Relaxed surfaces of W2AlSi3 (P4mm)

Miller indices refer to the conventional cell with roughly a = 3.2 Å, c = 8.1 Å. A slab's termination, or an adsorbate's site, needn't be the most stable one. Unless it was free, the lattice is the bulk crystal's, which may come from another functional.

A (001) slab (1 Al, 3 Si and 2 W atoms), relaxed in r2SCAN with the first 3 atoms held:
6
Lattice="3.2119 0 0 0 3.2119 0 0 0 21.4187" pbc="T T F"
Si 0 0 6.249
W 1.606 1.606 7.492
Si 0 0 8.77
Si 1.606 1.606 10.079
W 0 0 11.302
Al 1.606 1.606 12.693

A (001) slab with H added as an adsorbate (4 Al, 1 H, 12 Si and 8 W atoms), relaxed in r2SCAN with the first 12 atoms held:
25
Lattice="6.4238 0 0 0 6.4238 0 0 0 21.4187" pbc="T T F"
Al 1.606 1.606 6.189
Al 4.818 1.606 6.189
Al 1.606 4.818 6.189
Al 4.818 4.818 6.189
W 0 0 7.589
W 3.212 0 7.589
W 0 3.212 7.589
W 3.212 3.212 7.589
Si 1.606 1.606 8.791
Si 4.818 1.606 8.791
Si 1.606 4.818 8.791
Si 4.818 4.818 8.791
Si 0 0 10.085
Si 3.212 0 10.095
Si 0 3.212 10.095
Si 3.212 3.212 10.11
W 1.597 1.597 11.407
W 4.826 1.597 11.407
W 1.597 4.826 11.407
W 4.826 4.826 11.407
Si 3.212 0 12.597
Si 0 3.212 12.597
Si 3.212 3.212 12.649
Si 0 0 12.69
H 0 0 14.181

A (001) slab with H added as an adsorbate (4 Al, 1 H, 12 Si and 8 W atoms), relaxed in r2SCAN with the first 12 atoms held:
25
Lattice="6.4238 0 0 0 6.4238 0 0 0 21.4187" pbc="T T F"
Si 0 0 6.249
Si 3.212 0 6.249
Si 0 3.212 6.249
Si 3.212 3.212 6.249
W 1.606 1.606 7.492
W 4.818 1.606 7.492
W 1.606 4.818 7.492
W 4.818 4.818 7.492
Si 0 0 8.77
Si 3.212 0 8.77
Si 0 3.212 8.77
Si 3.212 3.212 8.77
Si 1.606 1.606 10.12
Si 4.818 1.606 10.082
Si 1.606 4.818 10.082
Si 4.818 4.818 10.084
W 3.214 3.214 11.304
W 6.422 3.214 11.304
W 3.214 6.422 11.304
W 6.422 6.422 11.304
Al 4.818 1.606 12.684
Al 1.606 4.818 12.684
Al 4.818 4.818 12.693
Al 1.606 1.606 12.955
H 1.606 1.606 14.553

A (001) slab with N added as an adsorbate (4 Al, 1 N, 12 Si and 8 W atoms), relaxed in r2SCAN with the first 12 atoms held:
25
Lattice="6.4238 0 0 0 6.4238 0 0 0 21.4187" pbc="T T F"
Si 0 0 6.249
Si 3.212 0 6.249
Si 0 3.212 6.249
Si 3.212 3.212 6.249
W 1.606 1.606 7.492
W 4.818 1.606 7.492
W 1.606 4.818 7.492
W 4.818 4.818 7.492
Si 0 0 8.77
Si 3.212 0 8.77
Si 0 3.212 8.77
Si 3.212 3.212 8.77
Si 1.65 1.606 10.08
Si 4.774 1.606 10.08
Si 1.605 4.818 10.069
Si 4.819 4.818 10.069
W 0 0.023 11.324
W 0 3.189 11.324
W 3.212 3.22 11.317
W 3.212 6.415 11.317
Al 1.68 4.818 12.662
Al 4.744 4.818 12.662
Al 1.813 1.606 12.83
Al 4.611 1.606 12.83
N 0 1.606 12.879
